Relaxed structures: P63/mmc Ti2InN(0001) on Fd-3m Si(100)

9 cells of Ti2InN(0001) on 5 of Si(100), with [1-100] along [001]; the film is strained by +2.3% and −1.6% in the plane and −0.1% along its normal. The learned potential PET-MAD placed the film on the substrate, for up to three pairs of terminations. DFT then relaxed up to 6 Å on each side of the interface, with the rest of the substrate held and the rest of the film rigid, and the same atoms of each slab alone.

The interface (10 H, 18 In, 18 N, 85 Si and 36 Ti atoms), relaxed in r2SCAN+rVV10:
167
Lattice="3.8403 3.8403 0 -11.5209 7.6806 0 0 0 50.4" pbc="T T F"
H -1.918 1.659 7.014
H -5.758 5.5 7.014
H -1.917 5.5 7.014
H -9.598 9.34 7.014
H -5.758 9.34 7.014
H -1.926 3.691 8.164
H 1.915 3.691 8.164
H -9.606 7.531 8.164
H -5.766 7.531 8.164
H -1.926 7.531 8.164
Si -1.92 2.223 8.388
Si 1.92 2.223 8.388
Si -5.761 6.063 8.388
Si -1.92 6.063 8.388
Si -5.761 9.904 8.388
Si -0.001 1.895 9.679
Si -7.682 5.736 9.679
Si -3.842 5.736 9.679
Si -0.001 5.736 9.679
Si -7.682 9.576 9.679
Si -3.84 3.818 11.035
Si 0 3.818 11.035
Si -7.68 7.658 11.035
Si -3.84 7.658 11.035
Si -7.68 11.498 11.035
Si -5.761 3.842 12.391
Si -1.921 3.842 12.391
Si 1.92 3.842 12.391
Si -9.601 7.683 12.391
Si -5.761 7.683 12.391
Si -1.92 1.92 13.746
Si 1.92 1.92 13.746
Si -5.76 5.76 13.746
Si -1.92 5.76 13.746
Si -5.76 9.601 13.746
Si 0 1.92 15.104
Si -7.681 5.76 15.104
Si -3.84 5.76 15.104
Si 0 5.76 15.104
Si -7.681 9.601 15.104
Si 0 0 16.461
Si -3.84 3.84 16.461
Si 0 3.84 16.461
Si -7.681 7.681 16.461
Si -3.84 7.681 16.461
Si -5.76 3.84 17.819
Si -1.92 3.84 17.819
Si 1.92 3.84 17.819
Si -9.601 7.681 17.819
Si -5.76 7.681 17.819
Si -1.92 1.92 19.177
Si 1.92 1.92 19.177
Si -5.76 5.76 19.177
Si -1.92 5.76 19.177
Si -5.76 9.601 19.177
Si 0 1.92 20.535
Si -7.681 5.76 20.535
Si -3.84 5.76 20.535
Si 0 5.76 20.535
Si -7.681 9.601 20.535
Si 0 0 21.892
Si -3.84 3.84 21.892
Si 0 3.84 21.892
Si -7.681 7.681 21.892
Si -3.84 7.681 21.892
Si -5.76 3.84 23.25
Si -1.92 3.84 23.25
Si 1.92 3.84 23.25
Si -9.601 7.681 23.25
Si -5.76 7.681 23.25
Si -1.92 1.92 24.608
Si 1.92 1.92 24.608
Si -5.76 5.76 24.608
Si -1.92 5.76 24.608
Si -5.76 9.601 24.608
Si 0.009 5.741 25.928
Si -7.682 9.616 25.928
Si -0.001 1.92 26.031
Si -3.846 5.735 25.96
Si -7.684 5.793 25.98
Si -3.818 3.783 27.287
Si -3.861 7.671 27.285
Si -7.678 7.755 27.317
Si 0.004 3.901 27.362
Si -7.67 11.456 27.355
Si -1.915 7.619 28.591
Si 1.93 3.838 28.744
Si -1.951 3.904 28.7
Si -9.568 7.638 28.708
Si -5.761 7.723 28.688
Si -1.4 1.994 29.941
Si -5.954 5.695 29.889
Si -2.567 5.822 29.927
Si 1.356 1.86 29.954
Si -5.04 9.595 29.953
Ti -2.141 4.09 31.785
Ti -1.383 7.172 31.804
Ti -9.468 7.598 31.802
Ti 2.883 2.923 31.866
Ti 0.799 5.014 31.915
Ti -4.33 6.294 31.876
Ti -6.425 8.427 31.861
Ti -0.066 2.046 32.046
Ti -7.351 5.478 31.979
N -3.883 4.601 32.92
N -8.171 8.882 32.937
N 1.234 3.328 33.048
N -0.932 5.456 32.963
N -6.04 6.742 33.032
N -3.031 7.586 32.987
N -11.135 8.008 33.017
N -1.803 2.456 33.092
N -5.218 9.719 33.074
Ti -3.503 2.921 34.077
Ti -0.505 3.776 34.111
Ti 2.501 4.573 34.127
Ti -5.589 5.014 34.09
Ti -2.62 5.867 34.06
Ti -7.761 7.185 34.094
Ti -4.752 7.987 34.112
Ti -9.848 9.283 34.109
Ti -6.904 10.149 34.081
In -0.076 2.024 36.478
In -2.21 4.158 36.478
In 0.777 5.011 36.478
In -7.33 5.438 36.478
In -4.343 6.291 36.478
In -1.356 7.145 36.478
In -9.464 7.571 36.478
In -6.477 8.425 36.478
In -8.61 10.558 36.478
Ti -3.489 2.879 38.831
Ti -0.502 3.732 38.831
Ti 2.485 4.586 38.831
Ti -5.622 5.013 38.831
Ti -2.636 5.866 38.831
Ti -7.756 7.146 38.831
Ti -4.769 8 38.831
Ti -9.889 9.28 38.831
Ti -6.903 10.133 38.831
N -1.779 2.458 39.926
N 1.208 3.311 39.926
N -3.912 4.591 39.926
N -0.925 5.445 39.926
N -6.045 6.725 39.926
N -3.059 7.578 39.926
N -11.166 8.005 39.926
N -8.179 8.858 39.926
N -5.192 9.712 39.926
Ti -0.068 2.033 41.028
Ti -2.201 4.166 41.028
Ti 0.786 5.02 41.028
Ti -7.322 5.447 41.028
Ti -4.335 6.3 41.028
Ti -1.348 7.153 41.028
Ti -9.455 7.58 41.028
Ti -6.468 8.433 41.028
Ti -8.602 10.567 41.028
In -3.475 2.887 43.48
In -0.488 3.741 43.48
In 2.499 4.594 43.48
In -5.609 5.021 43.48
In -2.622 5.874 43.48
In -7.742 7.154 43.48
In -4.755 8.008 43.48
In -9.876 9.288 43.48
In -6.889 10.141 43.48

The strained slab of P63/mmc Ti2InN(0001) alone (18 In, 18 N and 36 Ti atoms), relaxed in r2SCAN+rVV10:
72
Lattice="3.8403 3.8403 0 -11.5209 7.6806 0 0 0 25.6" pbc="T T F"
Ti -0.062 2.052 6.988
Ti -2.196 4.186 6.988
Ti 0.791 5.039 6.988
Ti -7.316 5.466 6.988
Ti -4.33 6.319 6.988
Ti -1.342 7.173 6.988
Ti -9.45 7.599 6.988
Ti -6.463 8.453 6.988
Ti -8.596 10.586 6.988
N -1.769 2.478 8.079
N 1.218 3.331 8.079
N -3.903 4.612 8.079
N -0.916 5.465 8.079
N -6.036 6.745 8.079
N -3.049 7.598 8.079
N -11.157 8.025 8.079
N -8.17 8.878 8.079
N -5.183 9.732 8.079
Ti -3.477 2.903 9.18
Ti -0.49 3.757 9.18
Ti 2.497 4.61 9.18
Ti -5.61 5.037 9.18
Ti -2.623 5.89 9.18
Ti -7.744 7.17 9.18
Ti -4.757 8.024 9.18
Ti -9.877 9.304 9.18
Ti -6.89 10.157 9.18
In -0.071 2.042 11.563
In -2.205 4.175 11.563
In 0.782 5.029 11.563
In -7.325 5.455 11.563
In -4.338 6.309 11.563
In -1.351 7.162 11.563
In -9.459 7.589 11.563
In -6.472 8.442 11.563
In -8.605 10.576 11.563
Ti -3.484 2.897 13.917
Ti -0.497 3.75 13.917
Ti 2.49 4.604 13.917
Ti -5.617 5.03 13.917
Ti -2.631 5.884 13.917
Ti -7.751 7.164 13.917
Ti -4.764 8.017 13.917
Ti -9.885 9.297 13.917
Ti -6.898 10.151 13.917
N -1.774 2.475 15.012
N 1.213 3.329 15.012
N -3.907 4.609 15.012
N -0.92 5.462 15.012
N -6.041 6.742 15.012
N -3.054 7.596 15.012
N -11.161 8.023 15.012
N -8.174 8.876 15.012
N -5.187 9.729 15.012
Ti -0.063 2.051 16.114
Ti -2.196 4.184 16.114
Ti 0.791 5.037 16.114
Ti -7.317 5.464 16.114
Ti -4.33 6.318 16.114
Ti -1.343 7.171 16.114
Ti -9.45 7.598 16.114
Ti -6.463 8.451 16.114
Ti -8.597 10.585 16.114
In -3.47 2.905 18.566
In -0.483 3.758 18.566
In 2.503 4.612 18.566
In -5.604 5.038 18.566
In -2.617 5.892 18.566
In -7.737 7.172 18.566
In -4.75 8.025 18.566
In -9.871 9.305 18.566
In -6.884 10.159 18.566
